Relaxed structures: ZrNCl on HfNBr

In the stack, the two sheets are strained by up to about 3% to share a cell.

The stack (Br14Cl14Hf14N28Zr14), relaxed in r2SCAN+rVV10:
84
Lattice="9.5362 0 0 4.7681 8.2586 0 0 0 30.1329" pbc="T T F"
Br 2.043 0.393 6.999
Br 8.174 1.573 6.999
Br 4.768 2.753 7
Br 10.899 3.932 6.999
Br 7.493 5.112 6.999
Br 4.087 6.292 6.999
Br 10.217 7.472 6.999
Hf 0 0 8.972
Hf 6.13 1.18 8.972
Hf 2.725 2.36 8.972
Hf 8.855 3.539 8.972
Hf 5.449 4.719 8.972
Hf 11.58 5.899 8.972
Hf 8.174 7.079 8.972
N 4.087 0.787 9.403
N 10.218 1.966 9.402
N 6.812 3.146 9.403
N 3.406 4.326 9.403
N 9.536 5.506 9.403
N 6.13 6.685 9.402
N 12.261 7.865 9.402
N 0 0 11.124
N 6.13 1.18 11.124
N 2.725 2.36 11.124
N 8.855 3.539 11.125
N 5.45 4.719 11.124
N 11.58 5.899 11.125
N 8.174 7.079 11.125
Hf 4.087 0.787 11.555
Hf 10.218 1.966 11.555
Hf 6.812 3.146 11.555
Hf 3.406 4.326 11.555
Hf 9.536 5.506 11.555
Hf 6.13 6.685 11.554
Hf 12.261 7.866 11.555
Br 2.042 0.396 13.521
Br 8.172 1.571 13.526
Br 4.769 2.753 13.53
Br 10.898 3.932 13.53
Br 7.495 5.114 13.527
Br 4.089 6.29 13.521
Br 10.217 7.472 13.53
Cl 5.76 0.957 16.897
Cl 9.168 2.138 16.902
Cl 3.034 3.317 16.898
Cl 6.438 4.495 16.901
Cl 9.846 5.675 16.897
Cl 13.25 6.858 16.907
Cl 7.123 8.032 16.906
Zr 7.803 0.563 18.703
Zr 1.673 1.744 18.703
Zr 5.078 2.923 18.703
Zr 8.484 4.104 18.703
Zr 11.889 5.283 18.703
Zr 5.76 6.463 18.704
Zr 9.165 7.642 18.703
N 0.31 0.17 19.159
N 3.716 1.35 19.159
N 7.122 2.53 19.159
N 10.527 3.71 19.159
N 4.397 4.889 19.159
N 7.803 6.069 19.159
N 11.208 7.249 19.159
N 7.803 0.563 20.873
N 1.672 1.743 20.874
N 5.078 2.923 20.874
N 8.484 4.103 20.874
N 11.89 5.283 20.874
N 5.759 6.462 20.874
N 9.165 7.642 20.874
Zr 0.31 0.17 21.331
Zr 3.716 1.35 21.33
Zr 7.122 2.529 21.33
Zr 10.527 3.709 21.33
Zr 4.397 4.889 21.33
Zr 7.803 6.069 21.33
Zr 11.208 7.249 21.33
Cl 5.76 0.957 23.133
Cl 9.165 2.136 23.133
Cl 3.034 3.316 23.133
Cl 6.441 4.496 23.133
Cl 9.846 5.675 23.133
Cl 13.252 6.856 23.133
Cl 7.122 8.035 23.133
